Relaxed structures from a DFT study of interstitial H at the Σ5 (310)[001] symmetric tilt grain boundary in CsCl-type NiAl

They can include metastable forms and reference structures, such as a clean host or a free molecule. Learned potentials proposed many of the starting structures, and made any amorphous part.

A bicrystal and its third vector (Al84HNi84), relaxed in r2SCAN:
169
Lattice="8.5913 0 0 0 9.056 0.0002 0.0001 0.0005 26.1695" pbc="T T T"
Ni 0.002 1.013 0.001
Ni 2.866 1.011 0.001
Ni 5.729 1.011 0.001
Al 1.434 5.392 0.001
Al 4.298 5.394 0.001
Al 7.161 5.392 0.001
Ni 0.002 7.194 1.181
Ni 2.866 7.194 1.18
Ni 5.73 7.194 1.18
Al 1.434 2.711 1.274
Al 4.298 2.71 1.275
Al 7.161 2.711 1.274
Al 1.434 9.055 1.85
Al 7.161 9.055 1.85
Al 4.298 9.054 1.852
Ni 0.002 4.571 2.009
Ni 2.867 4.57 2.008
Ni 5.729 4.57 2.008
Al 1.435 6.338 2.913
Al 4.298 6.338 2.914
Al 7.161 6.338 2.913
Ni 0.002 1.764 2.965
Ni 2.865 1.765 2.966
Ni 5.73 1.765 2.966
Ni 0.002 8.171 3.733
Ni 2.865 8.171 3.735
Ni 5.73 8.171 3.735
Al 1.434 3.618 3.851
Al 4.298 3.618 3.852
Al 7.161 3.618 3.851
Al 1.433 0.887 4.736
Al 4.298 0.888 4.736
Al 7.162 0.887 4.736
Ni 0.002 5.437 4.727
Ni 2.865 5.437 4.728
Ni 5.73 5.437 4.728
Al 1.433 7.263 5.588
Al 4.298 7.263 5.588
Al 7.162 7.263 5.588
Ni 0.002 2.692 5.679
Ni 2.862 2.693 5.679
Ni 5.733 2.693 5.679
Al 1.433 4.524 6.536
Al 4.298 4.524 6.536
Al 7.162 4.524 6.536
Ni 0.002 9.049 6.534
Ni 2.864 9.052 6.533
Ni 5.731 9.052 6.533
Ni 0.002 6.355 7.393
Ni 2.864 6.354 7.394
Ni 5.731 6.354 7.394
Al 1.432 1.783 7.486
Al 4.298 1.787 7.476
Al 7.164 1.783 7.486
Ni 0.002 3.615 8.346
Ni 2.865 3.612 8.345
Ni 5.73 3.612 8.345
Al 1.433 8.162 8.337
Al 4.298 8.159 8.329
Al 7.162 8.162 8.337
Al 1.432 5.43 9.226
Al 4.298 5.425 9.223
Al 7.163 5.43 9.226
Ni 2.88 0.882 9.33
Ni 5.716 0.882 9.33
Ni 0.002 0.881 9.353
Ni 0.002 7.284 10.116
Ni 2.875 7.272 10.099
Ni 5.72 7.272 10.099
Al 1.441 2.715 10.157
Al 4.298 2.716 10.159
Al 7.154 2.715 10.157
Ni 0.002 4.48 11.077
Ni 2.869 4.479 11.074
Ni 5.726 4.479 11.074
Al 1.463 9.041 11.185
Al 4.298 9.047 11.226
Al 7.133 9.041 11.185
Al 1.439 6.344 11.808
Al 4.298 6.341 11.81
Al 7.156 6.344 11.808
Ni 0.002 1.854 11.88
Ni 2.874 1.857 11.898
Ni 5.722 1.857 11.898
H 0.002 0.72 13.086
Al 1.434 3.657 13.086
Al 4.298 3.658 13.086
Al 7.162 3.657 13.086
Ni 2.869 8.046 13.085
Ni 5.726 8.046 13.085
Ni 0.002 8.062 13.085
Ni 0.002 1.855 14.291
Ni 2.874 1.858 14.273
Ni 5.722 1.858 14.273
Al 1.439 6.344 14.363
Al 4.298 6.342 14.361
Al 7.156 6.344 14.363
Al 4.298 9.048 14.944
Al 1.463 9.042 14.986
Al 7.133 9.042 14.986
Ni 0.002 4.48 15.094
Ni 2.869 4.48 15.097
Ni 5.727 4.48 15.097
Al 1.441 2.716 16.015
Al 4.298 2.717 16.013
Al 7.155 2.716 16.015
Ni 0.002 7.285 16.055
Ni 2.875 7.273 16.072
Ni 5.72 7.273 16.072
Ni 0.002 0.881 16.819
Ni 2.88 0.882 16.841
Ni 5.716 0.882 16.841
Al 1.432 5.431 16.945
Al 4.298 5.426 16.948
Al 7.163 5.431 16.945
Ni 0.002 3.616 17.826
Ni 2.865 3.613 17.827
Ni 5.73 3.613 17.827
Al 1.433 8.163 17.834
Al 4.298 8.159 17.842
Al 7.163 8.163 17.834
Al 1.432 1.784 18.685
Al 4.298 1.788 18.695
Al 7.164 1.784 18.685
Ni 0.002 6.356 18.778
Ni 2.864 6.354 18.777
Ni 5.732 6.354 18.777
Al 1.433 4.525 19.635
Al 4.298 4.525 19.636
Al 7.163 4.525 19.635
Ni 0.002 9.05 19.637
Ni 2.864 9.053 19.638
Ni 5.732 9.053 19.638
Ni 0.002 2.693 20.492
Ni 2.862 2.694 20.492
Ni 5.733 2.694 20.492
Al 1.434 7.264 20.583
Al 4.298 7.264 20.583
Al 7.162 7.264 20.583
Al 1.433 0.888 21.435
Al 4.298 0.889 21.435
Al 7.162 0.888 21.435
Ni 0.002 5.438 21.444
Ni 2.865 5.437 21.443
Ni 5.73 5.437 21.443
Al 1.434 3.619 22.32
Al 4.298 3.619 22.319
Al 7.162 3.619 22.32
Ni 0.002 8.172 22.438
Ni 2.865 8.172 22.436
Ni 5.73 8.172 22.436
Ni 0.002 1.765 23.206
Ni 2.865 1.766 23.205
Ni 5.731 1.766 23.205
Al 1.435 6.338 23.258
Al 4.298 6.339 23.257
Al 7.161 6.338 23.258
Ni 0.002 4.571 24.162
Ni 2.867 4.571 24.163
Ni 5.729 4.571 24.163
Al 1.434 0 24.321
Al 7.161 0 24.321
Al 4.298 9.055 24.319
Al 1.435 2.712 24.897
Al 4.298 2.71 24.896
Al 7.161 2.712 24.897
Ni 0.002 7.195 24.99
Ni 2.866 7.195 24.991
Ni 5.73 7.195 24.991

A bicrystal and its third vector (Al28HNi28), relaxed in r2SCAN:
57
Lattice="2.8638 0 0 0 9.056 -0.0006 0 -0.0016 26.2182" pbc="T T T"
Ni 0.002 1.015 0.001
Al 1.434 5.396 0.001
Ni 0.002 7.199 1.18
Al 1.434 2.716 1.273
Al 1.434 0.002 1.851
Ni 0.002 4.575 2.008
Al 1.434 6.342 2.913
Ni 0.002 1.769 2.963
Ni 0.002 8.175 3.735
Al 1.434 3.622 3.849
Al 1.434 0.891 4.734
Ni 0.002 5.44 4.727
Al 1.434 7.264 5.589
Ni 0.002 2.696 5.674
Al 1.434 4.526 6.533
Ni 0.002 9.051 6.528
Ni 0.002 6.352 7.396
Al 1.434 1.787 7.477
Ni 0.002 3.619 8.341
Al 1.434 8.161 8.333
Al 1.434 5.426 9.232
Ni 0.002 0.892 9.332
Ni 0.002 7.261 10.102
Al 1.434 2.725 10.151
Ni 0.002 4.479 11.094
Al 1.434 9.03 11.15
Al 1.434 6.351 11.828
Ni 0.002 1.86 11.885
H 0.002 0.733 13.106
Al 1.434 3.654 13.11
Ni 0.002 8.074 13.111
Ni 0.002 1.855 14.333
Al 1.434 6.349 14.392
Ni 0.002 4.476 15.125
Al 1.434 9.027 15.07
Al 1.434 2.721 16.067
Ni 0.002 7.258 16.119
Ni 0.002 0.889 16.888
Al 1.434 5.422 16.987
Ni 0.002 3.615 17.877
Al 1.434 8.158 17.888
Al 1.434 1.784 18.743
Ni 0.002 6.348 18.823
Al 1.434 4.522 19.686
Ni 0.002 9.047 19.691
Ni 0.002 2.692 20.545
Al 1.434 7.261 20.631
Al 1.434 0.887 21.486
Ni 0.002 5.436 21.492
Al 1.434 3.619 22.371
Ni 0.002 8.171 22.485
Ni 0.002 1.765 23.256
Al 1.434 6.338 23.306
Ni 0.002 4.572 24.212
Al 1.434 -0.001 24.369
Al 1.434 2.712 24.947
Ni 0.002 7.196 25.039
